Relaxed surfaces of Re6C2N (Cmcm)

Miller indices refer to the conventional cell with roughly a = 8.5 Å, b = 4.9 Å, c = 9.8 Å. A slab's termination, or an adsorbate's site, needn't be the most stable one. Unless it was free, the lattice is the bulk crystal's, which may come from another functional.

A (001) slab (16 C, 8 N and 48 Re atoms), relaxed in r2SCAN:
72
Lattice="4.9397 0 0 -0.0062 8.5523 0 0 0 34.0838" pbc="T T F"
C 4.223 1.415 7.581
C 4.216 4.292 7.575
N 4.18 7.129 7.582
Re 3.263 2.847 8.597
Re 3.246 5.697 8.571
Re 3.247 8.549 8.602
Re 0.873 1.425 8.67
Re 0.862 4.279 8.689
Re 0.813 7.126 8.685
Re 4.11 1.423 10.74
Re 4.123 4.269 10.743
Re 4.119 7.132 10.749
Re 1.625 2.853 10.776
Re 1.615 5.706 10.77
Re 1.619 8.542 10.769
C 3.282 2.849 12.128
N 3.279 5.702 12.094
C 3.276 8.551 12.127
N 0.807 1.424 12.16
C 0.808 4.275 12.155
C 0.803 7.124 12.167
Re 4.1 1.424 13.539
Re 1.638 2.857 13.549
Re 4.106 4.269 13.545
Re 4.104 7.132 13.535
Re 1.621 5.699 13.564
Re 1.635 8.544 13.56
Re 3.284 0.006 15.642
Re 3.293 2.851 15.64
Re 0.804 4.284 15.643
Re 0.812 7.128 15.646
Re 0.807 1.418 15.65
Re 3.279 5.696 15.652
C 1.638 0 17.046
C 4.105 1.427 17.038
N 1.637 2.851 17.047
C 4.105 4.276 17.038
C 1.633 5.703 17.046
N 4.104 7.128 17.037
Re 3.277 0.008 18.44
Re 0.813 1.42 18.432
Re 3.285 2.852 18.438
Re 0.811 4.282 18.441
Re 3.274 5.694 18.434
Re 0.82 7.127 18.443
Re 4.094 1.423 20.519
Re 1.637 2.856 20.549
Re 4.108 4.268 20.524
Re 1.627 5.7 20.545
Re 4.105 7.134 20.535
Re 1.633 8.545 20.539
C 3.281 -0.001 21.929
C 3.276 2.848 21.917
N 3.274 5.7 21.924
N 0.812 1.426 21.99
C 0.809 4.275 21.957
C 0.809 7.125 21.956
Re 4.088 1.43 23.314
Re 1.653 2.856 23.335
Re 4.092 4.266 23.314
Re 1.637 5.699 23.343
Re 4.092 7.129 23.307
Re 1.65 8.545 23.341
Re 3.335 0.003 25.395
Re 3.286 2.849 25.399
Re 3.34 5.701 25.414
Re 0.779 1.421 25.513
Re 0.781 4.273 25.481
Re 0.79 7.123 25.486
C 1.749 0.015 26.508
N 1.714 2.853 26.502
C 1.75 5.691 26.503

A (001) slab (8 C, 4 N and 24 Re atoms), relaxed in r2SCAN with the first 18 atoms held:
36
Lattice="4.9366 0 0 -2.4683 4.2788 0 0 0 32.6964" pbc="T T F"
N 3.292 0 12.151
C 0.825 1.426 12.151
C -1.644 2.852 12.151
Re 1.638 0 13.538
Re -0.818 1.434 13.548
Re 1.651 2.845 13.548
Re 0.818 1.434 15.645
Re 3.286 2.845 15.645
Re 3.299 0 15.654
N 1.644 0 17.042
C 4.112 1.426 17.042
C 1.644 2.852 17.042
Re 3.299 0 18.429
Re 0.818 1.434 18.439
Re 3.286 2.845 18.439
Re 1.638 0 20.545
Re -0.818 1.434 20.536
Re 1.651 2.845 20.536
N 1.634 0 7.481
C 4.112 1.427 7.52
C 1.644 2.852 7.52
Re 3.27 0 8.546
Re 0.829 1.414 8.582
Re -1.64 2.865 8.582
Re 1.64 0 10.76
Re -0.817 1.433 10.752
Re 1.651 2.846 10.752
N 3.292 0 21.922
C 0.823 1.427 21.914
C -1.645 2.852 21.914
Re 1.636 0 23.331
Re -0.819 1.434 23.324
Re 1.649 2.845 23.324
Re 3.291 0 25.372
Re 0.822 1.427 25.355
Re 3.29 2.852 25.355
